Relaxed point defects in Na3Sr9Ag2 (P-3m1)

Each is one defect in a periodic cell, named by the atoms that it adds and removes. Nearby atoms may have rearranged, and its site needn't be the most stable one. Unless it was free, the lattice is the bulk crystal's, which may come from another functional.

One Na vacancy (Ag8Na11Sr36, net moment 1.4 μB), relaxed in r2SCAN:
55
Lattice="0 0 10.6382 17.3922 0 0 -26.0882 15.0621 10.6382" pbc="T T T"
Ag 4.282 2.475 1.829
Ag 13.09 2.483 1.778
Sr 15.665 0.996 2.832
Sr 6.803 1.646 3.565
Na 8.723 5.004 3.647
Sr 11.157 1.062 3.772
Sr -4.039 4.867 3.772
Sr 2.512 1.033 3.97
Sr -0.363 2.692 6.656
Sr 6.69 6.178 6.715
Na 4.344 2.53 7.15
Na 12.953 2.562 7.072
Sr -1.977 6.716 7.062
Na -8.717 10.034 7.15
Sr 2.415 6.123 7.228
Sr -12.793 9.907 7.228
Sr 8.896 2.342 7.262
Sr -6.277 6.185 7.262
Ag 0.001 4.946 8.798
Ag 8.674 5.032 8.847
Sr -1.904 11.14 10.193
Sr 12.661 0.196 10.335
Sr -2.536 3.998 10.335
Sr 6.217 3.902 10.448
Sr -8.967 7.725 10.448
Na 8.695 0 10.633
Sr 1.743 3.02 10.633
Na -4.349 7.531 10.633
Na 4.347 7.531 10.633
Sr -10.441 12.041 10.633
Sr 0.269 7.336 10.817
Sr -14.916 11.16 10.817
Sr -6.163 11.064 10.93
Sr -21.36 14.866 10.93
Sr 10.598 3.922 11.072
Ag 0.02 10.029 12.418
Ag -8.699 10.115 12.467
Sr 4.094 5.154 14.037
Sr -11.114 8.938 14.037
Sr -2.422 8.876 14.003
Sr -17.595 12.719 14.003
Na 0.018 5.028 14.115
Na -13.042 12.531 14.115
Sr -6.721 8.346 14.203
Na -4.259 12.499 14.193
Sr 2.004 8.883 14.55
Sr -8.336 12.369 14.609
Sr -11.21 14.028 17.295
Sr -4.66 10.194 17.493
Sr -19.855 13.999 17.493
Na -0.029 10.057 17.618
Sr -15.502 13.415 17.7
Sr -6.971 14.065 18.433
Ag -12.98 12.586 19.436
Ag -4.396 12.579 19.487

One Sr vacancy (Ag8Na12Sr35, net moment 1 μB), relaxed in r2SCAN:
55
Lattice="0 0 10.6382 17.3922 0 0 -26.0882 15.0621 10.6382" pbc="T T T"
Na 8.627 0.04 0.1
Ag -4.354 2.521 1.869
Sr 1.962 1.324 3.427
Sr 15.116 0.883 3.514
Sr 10.728 1.322 3.576
Na 8.691 4.993 3.635
Sr 6.373 1.341 3.766
Sr -3.982 4.878 3.866
Sr -0.238 2.623 6.816
Sr 1.958 6.426 6.816
Na 4.29 2.544 7.015
Sr 6.327 6.012 7.027
Sr -6.533 6.308 6.965
Na 13.003 2.377 7.119
Sr 8.842 2.369 7.22
Sr -12.886 9.9 7.2
Ag -0.258 5.17 8.648
Ag -8.686 5.025 8.808
Sr 2.183 3.76 10.262
Sr -8.894 7.66 10.44
Sr -6.733 11.403 10.44
Sr 12.818 0.112 10.529
Sr -15.428 11.437 10.529
Na -0.027 0.04 10.597
Na -4.191 7.44 10.557
Na 4.3 7.535 10.597
Sr -2.098 3.677 10.704
Sr 6.593 3.741 10.725
Sr 0.115 7.509 10.704
Sr -21.683 15.013 10.725
Sr -6.494 4.056 10.835
Sr -2.412 11.127 10.835
Sr -11.052 11.402 10.984
Ag 4.247 2.569 12.388
Ag -8.644 10.011 12.467
Ag -0.012 10.041 12.507
Sr -6.222 8.613 13.898
Na 0.134 4.943 13.958
Sr 4.182 5.17 14.065
Sr -14.947 9.06 14.153
Sr -17.521 12.642 14.214
Na -13.03 12.544 14.276
Na -21.719 12.57 14.273
Sr -10.691 8.641 14.353
Sr -8.481 12.469 14.353
Sr -1.867 8.54 14.504
Sr -15.084 13.729 17.499
Sr -4.381 10.034 17.603
Na -8.62 9.997 17.65
Sr -23.783 14.108 17.665
Na -17.298 10.144 17.757
Sr -10.669 13.74 17.839
Sr -19.371 13.751 17.858
Ag -4.347 12.54 19.446
Ag -13.024 12.54 19.494

One Ag vacancy (Ag7Na12Sr36, net moment 1.8 μB), relaxed in r2SCAN:
55
Lattice="0 0 10.6382 17.3922 0 0 -26.0882 15.0621 10.6382" pbc="T T T"
Ag -4.317 2.528 1.816
Ag 4.317 2.528 1.816
Sr 6.539 1.245 3.582
Sr 10.853 1.245 3.582
Sr -2.119 1.283 3.617
Sr 2.119 1.283 3.617
Na -8.696 5.029 3.562
Na 0 5.021 3.578
Sr -4.297 5.054 3.617
Sr 4.297 5.054 3.617
Sr 8.696 2.468 7.049
Sr -6.465 6.287 7.038
Sr 6.465 6.287 7.038
Na -4.32 2.526 7.102
Sr 0 2.548 7.128
Na 4.32 2.526 7.102
Sr -2.142 6.257 7.128
Sr 2.142 6.257 7.128
Na 0 10.009 7.102
Ag 8.696 5.019 8.795
Sr 4.313 0.006 10.638
Na 8.696 0 10.617
Sr 13.079 0.006 10.638
Na 0 0.054 10.642
Sr -6.499 3.793 10.638
Sr -2.125 3.794 10.623
Sr 2.125 3.794 10.623
Sr 6.499 3.793 10.638
Sr -8.696 7.544 10.602
Na -4.302 7.504 10.642
Sr 0 7.475 10.623
Na 4.302 7.504 10.642
Sr -15.206 11.263 10.638
Sr -10.858 11.29 10.602
Sr -6.534 11.29 10.602
Sr -2.186 11.263 10.638
Ag -8.696 10.041 12.453
Ag 0 10.005 12.454
Sr -10.917 8.759 14.196
Sr -6.475 8.759 14.196
Na -13.037 12.548 14.2
Na -4.355 12.548 14.2
Sr -17.392 12.571 14.22
Sr -8.696 12.605 14.196
Sr -2.177 8.725 14.255
Sr 2.177 8.725 14.255
Sr -13.063 9.986 17.677
Na -8.696 10.041 17.668
Sr -4.33 9.986 17.677
Sr -19.53 13.828 17.687
Sr -15.255 13.828 17.687
Sr -23.953 13.851 17.677
Sr -10.831 13.851 17.677
Ag -21.739 12.552 19.433
Ag -13.045 12.552 19.433
